Relaxed crystal structures

Sr4N2Te (R-3m), relaxed in r2SCAN+rVV10:
{"group": "R-3m", "cell": {"a": 3.916, "c": 44.269}, "sites": [["Te", "3a", 0, 0, 0], ["Sr", "6c", 0, 0, 0.116], ["N", "6c", 0, 0, 0.2441], ["Sr", "6c", 0, 0, 0.3887]]}

Sr2BN2I (R-3m), relaxed in r2SCAN+rVV10:
{"group": "R-3m", "cell": {"a": 4.161, "c": 27.664}, "sites": [["B", "3a", 0, 0, 0], ["N", "6c", 0, 0, 0.0485], ["Sr", "6c", 0, 0, 0.2564], ["I", "3b", 0, 0, 0.5]]}

Na2Sr2AsCl3 (R-3m), relaxed in r2SCAN+rVV10:
{"group": "R-3m", "cell": {"a": 4.329, "c": 39.316}, "sites": [["As", "3a", 0, 0, 0], ["Sr", "6c", 0, 0, 0.375], ["Cl", "6c", 0, 0, 0.2409], ["Na", "6c", 0, 0, 0.1295], ["Cl", "3b", 0, 0, 0.5]]}

SrCaAsCl (R-3m), relaxed in r2SCAN+rVV10:
{"group": "R-3m", "cell": {"a": 4.371, "c": 41.131}, "sites": [["As", "3a", 0, 0, 0], ["Sr", "6c", 0, 0, 0.3729], ["Cl", "6c", 0, 0, 0.2462], ["Ca", "6c", 0, 0, 0.1317], ["As", "3b", 0, 0, 0.5]]}

SrPbTe2 (R-3m), relaxed in r2SCAN:
{"group": "R-3m", "cell": {"a": 4.687, "c": 23.04}, "sites": [["Sr", "3a", 0, 0, 0], ["Pb", "3b", 0, 0, 0.5], ["Te", "6c", 0, 0, 0.2483]]}

Sr2Y2As3Cl (R-3m), relaxed in r2SCAN+rVV10:
{"group": "R-3m", "cell": {"a": 4.249, "c": 41.681}, "sites": [["Cl", "3a", 0, 0, 0], ["Sr", "6c", 0, 0, 0.3815], ["As", "6c", 0, 0, 0.2451], ["Y", "6c", 0, 0, 0.1274], ["As", "3b", 0, 0, 0.5]]}
